Relaxed structures from a DFT study of a Si dangling bond (backed by three N) near the interface of Si3N4 on the polar faces of GaN

They can include metastable forms and reference structures, such as a clean host or a free molecule. Learned potentials proposed many of the starting structures, and made any amorphous part.

A reaction's end (Ga75H23N147Si50, net moment 1 μB), relaxed in r2SCAN:
295
Lattice="11.4786 0 0 -0.4415 11.4701 0 -0.2932 -0.2245 23.9293" pbc="T T T"
H 7.251 10.301 0.018
N 10.17 1.229 0.439
N 0.041 6.633 0.531
N 9.192 4.405 0.688
N 1.693 0.433 0.827
N 6.999 1.965 0.781
N 3.849 2.717 0.834
N 0.77 3.565 0.839
N 6.135 4.979 0.766
N 3.065 5.777 0.85
N 2.174 8.858 0.828
N 10.546 9.636 0.778
N 4.308 11.092 0.778
N 8.309 7.356 0.921
N 5.27 8.078 0.889
N 7.424 10.403 1.006
Ga 8.742 2.495 1.264
Ga 9.24 10.972 1.323
Ga 0.41 1.675 1.366
Ga 5.702 3.166 1.419
Ga 10.959 4.876 1.428
Ga 4.754 6.265 1.422
Ga 1.793 7.03 1.366
Ga 10.141 7.842 1.351
Ga 0.848 10.185 1.389
Ga 6.538 0.276 1.453
Ga 3.375 0.903 1.46
Ga 2.593 4.091 1.469
Ga 7.853 5.563 1.466
Ga 3.922 9.338 1.494
Ga 7.003 8.614 1.562
N 0.361 1.742 3.336
N 8.799 2.507 3.27
N 10.973 4.834 3.342
N 1.698 7.091 3.346
N 10.111 7.849 3.308
N 9.225 10.94 3.296
N 6.538 0.2 3.4
N 3.478 0.951 3.404
N 5.66 3.261 3.37
N 2.576 4.005 3.406
N 7.879 5.552 3.38
N 4.818 6.318 3.385
N 3.915 9.367 3.41
N 0.82 10.126 3.358
N 7.006 8.615 3.462
Ga 1.686 0.452 3.994
Ga 10.095 1.239 3.994
Ga 7.018 1.998 3.97
Ga 3.905 2.737 4.032
Ga 0.808 3.51 4.003
Ga 9.215 4.27 3.988
Ga 6.107 5.032 4.025
Ga 3.028 5.81 3.99
Ga -0.047 6.605 4.018
Ga 8.357 7.339 4.02
Ga 2.126 8.864 4.022
Ga 10.535 9.649 3.979
Ga 7.462 10.429 4.011
Ga 5.233 8.086 4.061
Ga 4.348 11.16 4.058
N 7.011 1.991 5.937
N 9.218 4.278 5.938
N 10.534 9.65 5.939
N 1.692 0.461 5.963
N 10.096 1.228 5.957
N 3.906 2.747 5.981
N 0.813 3.513 5.957
N 6.119 5.036 5.966
N 3.025 5.809 5.952
N -0.062 6.586 5.964
N 8.347 7.347 5.96
N 5.231 8.099 5.993
N 2.134 8.878 5.97
N 7.458 10.417 5.962
N 4.346 11.163 6.001
Ga 6.564 0.212 6.601
Ga 3.449 0.969 6.622
Ga 0.382 1.734 6.626
Ga 8.768 2.496 6.59
Ga 5.678 3.248 6.596
Ga 2.579 4.027 6.602
Ga 10.983 4.793 6.594
Ga 7.889 5.557 6.568
Ga 4.787 6.305 6.602
Ga 1.714 7.09 6.596
Ga 10.106 7.88 6.602
Ga 7.008 8.627 6.579
Ga 3.898 9.374 6.613
Ga 0.814 10.155 6.623
Ga 9.22 10.916 6.611
N 8.761 2.503 8.546
N 7.883 5.571 8.509
N 1.718 7.095 8.54
N 6.999 8.63 8.525
N 6.55 0.199 8.566
N 3.446 0.973 8.582
N 0.39 1.732 8.604
N 5.67 3.244 8.551
N 2.578 4.024 8.564
N 10.992 4.797 8.55
N 4.79 6.297 8.552
N 10.11 7.909 8.555
N 3.895 9.362 8.556
N 0.823 10.157 8.6
N 9.218 10.916 8.575
Ga 9.206 4.305 9.133
Ga -0.053 6.608 9.14
Ga 8.338 7.36 9.125
Ga 5.238 8.09 9.142
Ga 10.088 1.234 9.199
Ga 6.997 1.983 9.19
Ga 3.9 2.757 9.211
Ga 0.832 3.519 9.239
Ga 6.131 5.026 9.155
Ga 3.015 5.807 9.195
Ga 2.136 8.865 9.224
Ga 7.448 10.4 9.183
Ga 4.321 11.147 9.168
Ga 1.708 0.451 9.287
Ga 10.55 9.684 9.28
N 8.347 7.381 11.048
N 10.063 1.251 11.146
N 9.196 4.345 11.066
N 6.144 4.997 11.111
N 3.006 5.807 11.146
N -0.057 6.641 11.066
N 5.25 8.056 11.087
N 4.278 11.1 11.113
N 6.996 1.964 11.166
N 3.899 2.764 11.178
N 0.823 3.533 11.242
N 2.151 8.838 11.189
N 7.436 10.395 11.156
N 1.727 0.441 11.297
N 10.562 9.748 11.322
Ga 10.96 4.874 11.647
Ga 6.485 0.153 11.703
Ga 8.772 2.57 11.707
Ga 7.87 5.629 11.717
Ga 4.797 6.259 11.696
Ga 10.095 7.908 11.729
Ga 7.003 8.596 11.706
Ga 3.935 9.29 11.749
Ga 3.507 0.976 11.835
Ga 5.676 3.231 11.768
Ga 1.679 7.055 11.814
Ga 0.347 1.722 11.859
Ga 2.595 4.057 11.905
Ga 9.134 11.001 11.858
Ga 0.929 10.109 12.01
H 0.181 1.55 13.399
N 6.08 -0.067 13.527
H 3.957 1.192 13.495
N 8.931 2.957 13.574
N 10.79 5.205 13.593
N 5 6.102 13.604
N 9.999 7.825 13.637
N 6.983 8.28 13.608
N 8.077 5.778 13.65
N 1.406 7.121 13.747
N 5.566 3.154 13.839
N 2.931 4.264 13.785
N 4.062 8.673 13.768
N 8.997 0.001 13.951
H -0.018 4.537 14.002
N 1.572 9.807 13.975
H 6.535 3.379 14.085
Si 9.152 4.575 14.083
Si 8.405 7.421 14.146
H 4.27 9.619 14.127
Si 5.494 7.604 14.189
Si 4.54 4.633 14.319
Si -0.215 6.839 14.26
H 0.412 2.652 14.434
Si 5.473 1.285 14.483
Si 2.385 8.33 14.486
H 9.292 10.963 14.486
Si 6.924 11.185 14.608
Si 8.788 1.703 14.711
N 0.528 3.38 15.148
N 7.186 1.375 15.239
Si 2.152 3.887 15.243
Si 0.87 10.579 15.252
N 1.479 0.788 15.497
N 10.646 10.618 15.692
N 3.325 2.697 15.818
N 9.205 4.362 15.774
N 4.612 0.419 15.901
N 10.051 1.829 15.928
N 5.71 7.611 15.928
N 8.468 7.847 15.871
N 6.56 10.171 15.915
N -0.387 6.786 16.017
N 4.679 4.791 16.06
Si 10.604 3.44 16.178
N 2.799 8.022 16.184
Si -0.142 0.789 16.276
Si 2.981 1.138 16.27
H 9.272 5.228 16.297
N 1.945 5.24 16.378
Si 7.045 8.616 16.425
Si 4.487 3.286 16.936
H 7.389 4.882 16.931
H 6.413 6.211 16.907
Si 9.822 7.597 16.901
Si 4.366 7.921 16.906
N 1.286 10.024 16.901
Si 5.247 10.859 16.908
H 6.382 2.023 17.01
Si 0.508 5.746 17.147
Si 3.433 5.369 17.185
Si -0.362 10.194 17.311
N 6.884 5.536 17.545
N 4.248 9.559 17.536
N 11.088 4.195 17.614
Si 2.505 9.161 17.605
N 5.689 2.36 17.689
N 2.574 1.332 17.922
N -0.15 0.307 18.006
H 6.144 4.99 17.992
N 10.312 8.908 17.955
N 9.448 6.428 18.096
N 4.102 6.656 18.089
N 7.088 8.753 18.142
N 6.847 0.112 18.159
N 3.484 3.974 18.172
H 2.04 0.591 18.349
N 0.645 6.748 18.576
H 8.77 2.144 18.669
Si 2.671 2.707 18.931
Si 8.051 5.953 18.862
Si 7.371 10.358 18.875
Si 5.902 1.264 19.135
N 9.674 2.192 19.133
Si 10.137 3.857 19.081
N 2.12 8.844 19.34
Si 10.375 0.667 19.432
N 8.435 4.408 19.422
Si 10.627 6.515 19.389
N 8.978 10.66 19.508
Si 6.499 8.131 19.711
Si 10.111 9.288 19.657
Si 4.289 6.266 19.831
N 4.976 -0.082 19.94
Si 1.632 7.261 19.945
N 1.314 3.015 19.973
N 3.846 2.279 20.086
N 5.451 4.881 20.123
N 10.989 4.977 20.076
N 7.49 6.847 20.205
N 6.422 2.456 20.348
N 2.592 5.849 20.276
N 9.902 7.756 20.32
N 4.9 7.911 20.269
N 6.641 9.75 20.309
N 2.149 0.312 20.506
Si 7.164 3.99 20.481
Si 1.166 4.642 20.634
N -0.022 9.877 20.602
Si 1.725 10.057 20.589
Si 4.913 3.357 20.738
Si 3.784 0.729 20.793
Si 4.779 9.735 20.806
N 10.999 0.918 21.14
Si 1.136 1.584 21.066
H -0.38 10.69 21.124
N 0.716 7.351 21.543
Si 8.704 7.353 21.476
H 0.185 8.222 21.512
N 3.142 9.871 21.677
Si 7.259 10.089 21.916
N 8.371 0.272 22.151
N 7.373 4.28 22.194
N 0.796 4.822 22.331
N 9.555 6.009 22.348
N 8.188 8.723 22.298
N 4.527 3.63 22.391
N 5.531 10.142 22.396
N 4.091 0.936 22.463
Si 9.816 1.244 22.518
N 1.689 2.296 22.537
N 10.135 3.027 22.514
H 5.513 6.098 22.541
H 7.582 0.797 22.551
Si -0.148 6.229 22.656
Si 8.985 4.381 22.854
Si 3.44 2.4 23.048
Si 5.791 4.708 22.958
Si 4.057 10.825 22.967
Si 0.393 3.344 23.053
H 1.939 8.635 23.735
H 10.194 9.402 23.686
H 7.955 7.283 23.841
H 5.013 7.906 23.799

A reaction's end (Ga75H23N147Si50, net moment 1 μB), relaxed in r2SCAN:
295
Lattice="11.4786 0 0 -0.4415 11.4701 0 -0.2932 -0.2245 23.9293" pbc="T T T"
H 7.228 10.305 0.028
N 10.172 1.221 0.448
N 0.043 6.622 0.529
N 9.191 4.398 0.694
N 1.695 0.426 0.835
N 6.999 1.958 0.782
N 3.849 2.708 0.845
N 0.769 3.558 0.843
N 6.12 4.968 0.766
N 2.174 8.853 0.832
N 10.546 9.629 0.779
N 4.309 11.088 0.793
N 3.064 5.771 0.85
N 8.306 7.348 0.918
N 5.269 8.072 0.897
N 7.423 10.4 1.013
Ga 8.742 2.49 1.269
Ga 10.14 7.833 1.346
Ga 9.24 10.964 1.326
Ga 0.412 1.669 1.373
Ga 5.702 3.157 1.427
Ga 10.959 4.871 1.43
Ga 4.749 6.261 1.429
Ga 1.791 7.025 1.366
Ga 0.846 10.178 1.392
Ga 6.54 0.273 1.466
Ga 3.373 0.893 1.474
Ga 2.589 4.087 1.473
Ga 7.846 5.557 1.46
Ga 3.921 9.33 1.504
Ga 7.003 8.609 1.564
N 0.36 1.74 3.341
N 8.797 2.505 3.273
N 10.971 4.832 3.343
N 1.697 7.089 3.347
N 10.11 7.846 3.305
N 9.224 10.938 3.298
N 6.537 0.2 3.408
N 3.476 0.949 3.413
N 5.659 3.258 3.374
N 2.575 4.004 3.409
N 7.875 5.55 3.376
N 4.816 6.317 3.389
N 3.913 9.365 3.416
N 0.818 10.124 3.361
N 7.005 8.614 3.463
Ga 1.683 0.449 3.999
Ga 10.094 1.238 3.996
Ga 7.018 1.997 3.977
Ga 3.904 2.736 4.037
Ga 0.806 3.51 4.005
Ga 9.213 4.27 3.987
Ga 6.105 5.031 4.026
Ga 3.025 5.809 3.993
Ga -0.049 6.604 4.017
Ga 8.356 7.336 4.018
Ga 2.124 8.862 4.024
Ga 10.533 9.646 3.979
Ga 7.462 10.428 4.014
Ga 5.233 8.085 4.064
Ga 4.348 11.158 4.064
N 7.009 1.994 5.94
N 9.216 4.281 5.936
N 10.531 9.653 5.938
N 1.69 0.463 5.966
N 10.094 1.23 5.958
N 3.905 2.75 5.984
N 0.811 3.516 5.957
N 6.117 5.039 5.965
N 3.023 5.812 5.952
N -0.064 6.589 5.962
N 8.346 7.35 5.956
N 5.229 8.103 5.995
N 2.132 8.882 5.97
N 7.456 10.42 5.962
N 4.345 11.167 6.005
Ga 6.563 0.215 6.604
Ga 3.447 0.973 6.626
Ga 0.38 1.738 6.627
Ga 8.766 2.5 6.592
Ga 5.676 3.252 6.598
Ga 2.577 4.03 6.603
Ga 10.98 4.797 6.592
Ga 7.888 5.561 6.566
Ga 4.786 6.309 6.601
Ga 1.711 7.094 6.594
Ga 10.105 7.884 6.602
Ga 7.008 8.631 6.578
Ga 3.895 9.378 6.614
Ga 0.81 10.158 6.624
Ga 9.219 10.918 6.611
N 8.758 2.51 8.546
N 10.99 4.805 8.546
N 7.882 5.58 8.503
N 4.788 6.306 8.549
N 1.715 7.103 8.536
N 7 8.639 8.522
N 6.548 0.208 8.566
N 3.445 0.981 8.584
N 0.388 1.74 8.601
N 5.668 3.251 8.551
N 2.576 4.031 8.563
N 10.108 7.917 8.553
N 3.891 9.372 8.555
N 0.819 10.164 8.599
N 9.217 10.923 8.573
Ga 9.203 4.315 9.13
Ga -0.055 6.615 9.138
Ga 8.336 7.367 9.124
Ga 5.237 8.102 9.135
Ga 10.086 1.24 9.197
Ga 6.994 1.991 9.193
Ga 3.899 2.765 9.212
Ga 0.828 3.526 9.236
Ga 6.131 5.035 9.151
Ga 3.011 5.816 9.188
Ga 2.133 8.872 9.222
Ga 7.447 10.41 9.183
Ga 4.32 11.156 9.172
Ga 1.705 0.459 9.287
Ga 10.547 9.692 9.283
N 8.347 7.393 11.044
N 10.062 1.26 11.141
N 9.192 4.359 11.059
N 6.144 5.013 11.102
N 3.003 5.821 11.134
N -0.06 6.652 11.062
N 5.25 8.078 11.074
N 4.278 11.115 11.118
N 6.991 1.975 11.168
N 3.899 2.777 11.178
N 0.818 3.542 11.236
N 2.145 8.848 11.184
N 7.436 10.41 11.153
N 1.724 0.451 11.295
N 10.558 9.759 11.323
Ga 10.955 4.885 11.646
Ga 6.485 0.162 11.713
Ga 8.772 2.582 11.699
Ga 7.868 5.643 11.719
Ga 4.796 6.284 11.671
Ga 10.094 7.917 11.732
Ga 7.005 8.61 11.7
Ga 3.928 9.303 11.743
Ga 3.505 0.989 11.837
Ga 5.677 3.252 11.769
Ga 1.675 7.065 11.811
Ga 0.343 1.731 11.856
Ga 2.589 4.071 11.891
Ga 9.13 11.014 11.862
Ga 0.927 10.119 12.009
H 0.181 1.553 13.395
N 6.09 -0.056 13.542
H 3.999 1.224 13.516
N 8.942 2.971 13.556
N 10.787 5.216 13.585
N 4.994 6.155 13.569
N 9.999 7.835 13.637
N 6.99 8.311 13.599
N 8.072 5.794 13.652
N 1.403 7.129 13.744
N 4.049 8.707 13.746
N 5.572 3.212 13.836
N 2.92 4.3 13.768
N 9 0.014 13.946
H -0.026 4.544 13.996
N 1.569 9.815 13.974
H 6.538 3.454 14.083
Si 9.149 4.589 14.084
H 4.25 9.651 14.11
Si 8.402 7.439 14.15
Si 5.489 7.652 14.173
Si 4.526 4.697 14.28
Si -0.219 6.845 14.262
H 0.416 2.659 14.422
Si 5.493 1.315 14.476
Si 2.382 8.337 14.48
H 9.298 10.982 14.483
Si 6.935 11.197 14.626
Si 8.801 1.725 14.701
N 0.533 3.386 15.137
N 7.2 1.4 15.241
Si 2.146 3.913 15.226
Si 0.873 10.579 15.258
N 1.496 0.789 15.494
N 10.651 10.627 15.692
N 3.334 2.714 15.787
N 9.211 4.338 15.755
N 10.07 1.825 15.905
N 5.683 7.683 15.888
N 8.467 7.858 15.872
N 4.661 0.501 15.959
N 4.629 4.875 16.011
N -0.39 6.784 16.017
N 6.59 10.204 15.954
Si 10.602 3.439 16.17
N 2.793 8.021 16.18
Si -0.13 0.794 16.268
Si 2.997 1.155 16.255
H 9.112 5.133 16.37
N 1.925 5.228 16.397
Si 7.038 8.609 16.442
H 7.072 5.855 16.642
Si 4.503 3.37 16.826
H 6.493 2.061 16.88
Si 9.812 7.579 16.909
Si 4.367 7.934 16.89
N 1.279 10.021 16.906
Si 5.258 10.869 16.931
Si 3.41 5.398 17.186
Si 0.483 5.738 17.153
Si -0.37 10.196 17.311
N 4.235 9.575 17.528
N 5.869 2.535 17.567
N 11.088 4.167 17.617
N 6.863 5.717 17.616
Si 2.502 9.158 17.605
H 5.873 5.795 17.751
N 2.595 1.329 17.904
H 6.438 3.311 17.931
N -0.131 0.324 18.003
N 10.302 8.91 17.954
N 3.563 3.967 18.149
N 9.461 6.404 18.103
N 4.074 6.675 18.097
N 6.79 0.149 18.206
N 7.081 8.795 18.152
H 2.019 0.607 18.311
N 0.644 6.746 18.576
Si 8.013 5.924 18.812
Si 2.765 2.685 18.909
Si 7.352 10.38 18.895
N 9.674 2.189 19.131
Si 10.127 3.854 19.075
Si 5.844 1.218 19.271
N 2.13 8.835 19.347
Si 10.386 0.664 19.421
H 8.702 2.182 19.422
Si 10.626 6.49 19.394
N 8.476 4.424 19.488
N 8.978 10.671 19.506
Si 6.536 8.112 19.702
Si 10.108 9.278 19.655
Si 4.298 6.263 19.839
N 4.058 2.147 19.942
Si 1.633 7.251 19.938
N 4.997 -0.176 20.016
N 1.48 3.007 20.018
N -0.441 4.948 20.066
N 5.459 4.872 20.157
N 7.517 6.83 20.215
N 6.496 2.478 20.334
N 2.607 5.844 20.274
N 9.922 7.745 20.327
N 4.926 7.892 20.277
N 6.661 9.729 20.335
N 2.165 0.299 20.502
Si 7.172 4.062 20.503
Si 1.211 4.635 20.637
N -0.021 9.876 20.598
Si 1.725 10.033 20.599
Si 4.955 3.331 20.741
Si 3.795 0.657 20.819
Si 4.797 9.664 20.849
N 11.019 0.91 21.147
Si 1.158 1.569 21.075
H -0.376 10.689 21.121
N 0.731 7.338 21.547
Si 8.713 7.333 21.469
H 0.187 8.2 21.514
N 3.137 9.843 21.707
Si 7.279 10.059 21.935
N 8.383 0.255 22.161
N 7.357 4.297 22.221
N 0.818 4.804 22.334
N 9.57 5.987 22.344
N 8.215 8.701 22.317
N 4.505 3.593 22.372
N 5.54 10.098 22.433
N 4.094 0.92 22.474
Si 9.83 1.231 22.529
N 10.133 3.015 22.52
H 5.449 6.084 22.548
H 7.605 0.768 22.6
N 1.687 2.265 22.56
Si -0.137 6.209 22.651
Si 8.984 4.376 22.861
Si 5.764 4.702 22.96
Si 4.062 10.799 22.986
Si 3.428 2.375 23.068
Si 0.393 3.333 23.056
H 1.942 8.632 23.739
H 10.189 9.394 23.687
H 7.955 7.288 23.838
H 5.011 7.903 23.807

A reaction's end (Ga75H23N147Si50, net moment 1 μB), relaxed in r2SCAN:
295
Lattice="11.4786 0 0 -0.4415 11.4701 0 -0.2932 -0.2245 23.9293" pbc="T T T"
H 7.25 10.3 0.018
N 10.17 1.229 0.438
N 0.042 6.633 0.532
N 9.193 4.405 0.689
N 1.694 0.432 0.826
N 6.999 1.965 0.781
N 3.848 2.715 0.835
N 0.77 3.565 0.838
N 6.135 4.978 0.769
N 3.065 5.777 0.85
N 2.174 8.858 0.828
N 10.546 9.636 0.778
N 4.308 11.092 0.778
N 8.309 7.355 0.922
N 5.27 8.078 0.891
N 7.423 10.403 1.006
Ga 8.741 2.495 1.264
Ga 9.24 10.971 1.323
Ga 0.411 1.675 1.365
Ga 5.701 3.165 1.42
Ga 10.96 4.875 1.429
Ga 4.754 6.264 1.424
Ga 1.794 7.03 1.367
Ga 10.141 7.841 1.351
Ga 0.848 10.185 1.39
Ga 6.539 0.276 1.454
Ga 3.375 0.902 1.461
Ga 2.592 4.091 1.47
Ga 7.853 5.562 1.467
Ga 3.922 9.338 1.495
Ga 7.003 8.614 1.563
N 0.361 1.742 3.335
N 8.799 2.507 3.27
N 10.973 4.834 3.343
N 1.698 7.091 3.347
N 10.111 7.849 3.308
N 9.225 10.94 3.296
N 6.538 0.2 3.4
N 3.478 0.951 3.404
N 5.659 3.261 3.371
N 2.576 4.005 3.407
N 7.879 5.552 3.381
N 4.818 6.318 3.386
N 3.914 9.367 3.41
N 0.82 10.126 3.358
N 7.006 8.615 3.462
Ga 1.685 0.452 3.994
Ga 10.095 1.239 3.994
Ga 7.018 1.998 3.971
Ga 3.905 2.737 4.033
Ga 0.808 3.51 4.003
Ga 9.215 4.269 3.988
Ga 6.107 5.032 4.026
Ga 3.027 5.809 3.991
Ga -0.047 6.605 4.018
Ga 8.357 7.338 4.02
Ga 2.126 8.864 4.022
Ga 10.535 9.649 3.979
Ga 7.462 10.43 4.011
Ga 5.233 8.086 4.061
Ga 4.348 11.16 4.058
N 7.011 1.991 5.937
N 9.218 4.278 5.938
N 10.534 9.65 5.938
N 1.692 0.461 5.963
N 10.097 1.228 5.957
N 3.906 2.747 5.982
N 0.813 3.513 5.958
N 6.118 5.036 5.966
N 3.025 5.809 5.952
N -0.062 6.586 5.964
N 8.347 7.347 5.96
N 5.23 8.099 5.994
N 2.134 8.878 5.97
N 7.457 10.417 5.962
N 4.346 11.163 6.001
Ga 6.564 0.212 6.601
Ga 3.448 0.969 6.623
Ga 0.382 1.734 6.626
Ga 8.768 2.496 6.59
Ga 5.677 3.247 6.597
Ga 2.579 4.027 6.603
Ga 10.983 4.793 6.594
Ga 7.889 5.557 6.568
Ga 4.787 6.304 6.602
Ga 1.714 7.09 6.595
Ga 10.106 7.88 6.602
Ga 7.008 8.627 6.579
Ga 3.897 9.374 6.613
Ga 0.813 10.155 6.623
Ga 9.22 10.916 6.61
N 8.761 2.503 8.546
N 7.883 5.571 8.508
N 1.718 7.095 8.54
N 7 8.63 8.525
N 6.55 0.199 8.565
N 3.447 0.973 8.583
N 0.391 1.733 8.604
N 5.669 3.243 8.551
N 2.578 4.024 8.565
N 10.992 4.797 8.55
N 4.79 6.296 8.552
N 10.11 7.909 8.555
N 3.894 9.362 8.556
N 0.822 10.157 8.6
N 9.218 10.916 8.573
Ga 9.206 4.305 9.132
Ga -0.053 6.608 9.14
Ga 8.338 7.359 9.124
Ga 5.237 8.09 9.141
Ga 10.088 1.234 9.197
Ga 6.997 1.983 9.19
Ga 3.9 2.757 9.212
Ga 0.831 3.519 9.239
Ga 6.131 5.026 9.154
Ga 3.014 5.807 9.195
Ga 2.135 8.865 9.223
Ga 7.449 10.401 9.182
Ga 4.321 11.147 9.169
Ga 1.708 0.451 9.287
Ga 10.549 9.684 9.28
N 8.347 7.38 11.047
N 10.064 1.251 11.144
N 9.195 4.346 11.064
N 6.144 4.997 11.109
N 3.005 5.807 11.145
N -0.059 6.641 11.066
N 5.249 8.056 11.085
N 4.278 11.101 11.114
N 6.996 1.963 11.166
N 3.899 2.765 11.178
N 0.824 3.533 11.243
N 2.148 8.837 11.187
N 7.437 10.396 11.154
N 1.728 0.442 11.297
N 10.561 9.748 11.322
Ga 10.96 4.874 11.647
Ga 6.485 0.152 11.704
Ga 8.774 2.569 11.704
Ga 7.87 5.627 11.717
Ga 4.796 6.259 11.693
Ga 10.095 7.908 11.729
Ga 7.003 8.596 11.701
Ga 3.932 9.29 11.745
Ga 3.508 0.976 11.835
Ga 5.677 3.232 11.767
Ga 1.677 7.055 11.813
Ga 0.347 1.722 11.859
Ga 2.595 4.058 11.905
Ga 9.134 11.002 11.858
Ga 0.928 10.109 12.008
H 0.186 1.548 13.399
N 6.083 -0.064 13.529
H 3.955 1.191 13.493
N 8.938 2.957 13.568
N 10.788 5.205 13.592
N 4.999 6.107 13.6
N 9.995 7.825 13.638
N 6.983 8.283 13.601
N 8.073 5.775 13.652
N 1.403 7.12 13.748
N 5.568 3.156 13.839
N 2.934 4.265 13.786
N 4.054 8.677 13.758
N 9 0.004 13.948
H -0.019 4.538 14.001
N 1.571 9.806 13.974
H 6.538 3.381 14.085
Si 9.152 4.574 14.086
Si 8.401 7.419 14.141
H 4.261 9.621 14.12
Si 5.488 7.613 14.18
Si 4.543 4.638 14.317
Si -0.219 6.837 14.26
H 0.417 2.653 14.433
Si 5.481 1.29 14.484
Si 2.381 8.328 14.485
H 9.296 10.967 14.482
Si 6.93 11.189 14.609
Si 8.793 1.709 14.711
N 0.533 3.381 15.148
N 7.191 1.38 15.238
Si 2.156 3.887 15.244
Si 0.872 10.579 15.251
N 1.484 0.787 15.499
N 10.648 10.617 15.688
N 3.331 2.7 15.822
N 9.206 4.343 15.768
N 4.62 0.428 15.906
N 10.058 1.825 15.925
N 5.696 7.641 15.904
N 8.455 7.826 15.873
N 6.575 10.181 15.923
N -0.39 6.782 16.018
N 4.682 4.794 16.058
Si 10.607 3.439 16.176
N 2.795 8.019 16.187
Si -0.137 0.786 16.276
Si 2.986 1.141 16.271
H 9.197 5.178 16.338
N 1.946 5.241 16.381
Si 7.035 8.612 16.423
H 7.1 5.943 16.639
Si 4.497 3.291 16.937
Si 9.816 7.586 16.901
Si 4.368 7.929 16.892
N 1.283 10.02 16.899
Si 5.253 10.862 16.909
H 6.392 2.021 16.997
Si 0.505 5.743 17.147
Si 3.434 5.365 17.183
Si -0.366 10.188 17.306
H 6.797 4.573 17.502
N 4.246 9.564 17.532
N 11.086 4.193 17.614
N 6.851 5.595 17.567
Si 2.505 9.164 17.603
N 5.718 2.381 17.686
H 5.878 5.912 17.707
N 2.579 1.331 17.922
N -0.149 0.301 18.004
N 10.305 8.902 17.95
N 9.438 6.42 18.1
N 4.142 6.644 18.081
N 7.082 8.748 18.143
N 6.85 0.115 18.162
N 3.49 3.974 18.174
H 2.046 0.589 18.349
H 8.781 2.138 18.646
N 0.64 6.747 18.577
Si 2.672 2.707 18.929
Si 8.047 5.945 18.88
Si 7.371 10.356 18.873
Si 5.91 1.27 19.138
N 9.674 2.188 19.129
Si 10.137 3.853 19.082
N 2.123 8.841 19.337
Si 10.376 0.663 19.429
N 8.435 4.402 19.433
Si 10.623 6.511 19.388
N 8.978 10.657 19.505
Si 6.501 8.132 19.717
Si 10.111 9.285 19.652
Si 4.292 6.264 19.844
N 4.979 -0.077 19.939
Si 1.628 7.262 19.945
N 1.314 3.014 19.971
N 3.845 2.282 20.088
N 5.452 4.887 20.141
N 10.988 4.975 20.076
N 7.491 6.849 20.219
N 2.592 5.852 20.269
N 9.903 7.754 20.319
N 4.9 7.912 20.27
N 6.643 9.751 20.31
N 6.418 2.459 20.354
N 2.151 0.312 20.505
Si 7.157 3.994 20.487
Si 1.164 4.64 20.633
N -0.02 9.876 20.595
Si 1.728 10.057 20.586
Si 4.909 3.361 20.742
Si 3.786 0.731 20.793
Si 4.781 9.738 20.806
N 11 0.918 21.138
Si 1.137 1.583 21.064
H -0.379 10.688 21.118
N 0.717 7.352 21.544
Si 8.708 7.357 21.481
H 0.186 8.222 21.513
N 3.144 9.871 21.674
Si 7.261 10.093 21.916
N 8.371 0.276 22.148
N 7.372 4.282 22.199
N 0.798 4.822 22.33
N 9.557 6.01 22.35
N 8.194 8.729 22.299
N 4.523 3.631 22.395
N 5.533 10.145 22.396
H 7.582 0.803 22.546
N 4.091 0.937 22.464
Si 9.817 1.245 22.518
N 1.688 2.295 22.536
N 10.135 3.028 22.513
H 5.51 6.101 22.55
Si -0.146 6.229 22.657
Si 8.984 4.382 22.855
Si 5.788 4.71 22.961
Si 4.058 10.826 22.967
Si 3.439 2.4 23.05
Si 0.393 3.345 23.052
H 1.94 8.635 23.736
H 10.194 9.402 23.686
H 7.954 7.281 23.841
H 5.013 7.905 23.8
